Relaxed point defects in Tm2Si2O7 (C2/m)

Each is one defect in a periodic cell, named by the atoms that it adds and removes. Nearby atoms may have rearranged, and its site needn't be the most stable one. Unless it was free, the lattice is the bulk crystal's, which may come from another functional.

O in place of one Tm atom (O57Si16Tm15, charge -5), loosely relaxed in r2SCAN:
88
Lattice="4.8357 0 9.2111 6.7702 8.8399 -0.0239 -6.7702 8.8399 0.0239" pbc="T T T"
Tm 0.023 5.885 0.012
Tm -3.397 7.171 0.036
Tm -3.46 10.591 0.124
O -2.034 5.775 1.031
O 4.802 5.75 1.016
O 1.408 7.437 1.032
O 1.37 16.383 1.024
O 1.198 10.119 1.061
O -1.886 11.896 1.072
O 4.185 12.007 1.23
O 1.615 1.372 1.257
O -2.743 8.799 1.33
O 0.639 13.293 1.263
O 3.827 8.839 1.37
O 0.532 4.511 1.452
Si 1.092 8.765 1.918
Si -2.248 13.238 1.911
Si -5.646 8.88 2.008
Si 4.35 13.373 1.994
O 2.959 4.333 2.29
O 6.313 8.837 2.431
O -0.43 8.564 2.507
Si 4.716 8.874 2.712
Si 1.289 13.4 2.738
O 2.884 13.784 2.662
Si 1.393 4.363 2.772
Si -2.031 8.75 2.776
O -1.455 4.446 3.326
O 1.925 8.863 3.325
O -1.419 13.276 3.295
O -4.842 8.71 3.421
O -2.387 7.398 3.591
O 4.376 7.538 3.608
O 4.421 10.189 3.644
O 1.09 12.019 3.595
O 0.793 14.705 3.554
O 1.103 3.062 3.721
O 1.189 5.707 3.723
O -2.273 10.092 3.671
Tm -0.867 6.174 4.555
Tm 5.744 6.177 4.619
Tm 2.427 10.581 4.601
Tm -0.978 11.592 4.626
Tm 5.865 11.569 4.555
Tm 2.438 15.797 4.639
Tm 2.42 7.2 4.673
Tm 2.471 1.565 4.892
O 3.824 3.305 5.349
O 3.806 5.871 5.635
O 7.077 10.088 5.586
O 0.452 10.22 5.589
O 3.793 11.965 5.626
O 4.098 14.628 5.579
O 7.141 7.437 5.657
O 0.405 7.574 5.672
O 6.338 4.448 5.879
O 6.334 13.255 5.889
O 2.978 17.343 5.867
O 2.913 8.91 5.971
Si 3.585 13.369 6.439
Si 3.528 4.461 6.46
Si 6.856 8.779 6.523
Si 0.057 8.937 6.534
O 1.99 13.777 6.486
O -1.521 9.033 6.813
O 1.94 4.55 6.857
O 5.278 8.743 6.922
O 2.78 1.679 7.03
Si 0.541 13.38 7.202
Si 10.422 9.001 7.345
Si 7.16 13.268 7.287
Si 3.726 8.825 7.381
O 4.346 4.444 7.815
O 7.635 8.809 7.933
O 0.876 8.891 7.943
O 4.233 13.269 7.915
O 0.751 12.019 7.98
O 3.392 16.181 8.045
O 6.874 11.919 8.138
O 0.047 5.771 8.196
O 6.911 5.766 8.177
O 3.403 7.47 8.22
O 3.496 10.16 8.27
O 10.554 9.553 8.896
Tm 8.691 10.55 8.995
Tm 8.267 7.179 9.182
Tm 4.928 11.553 9.196
Tm 4.802 15.062 9.159
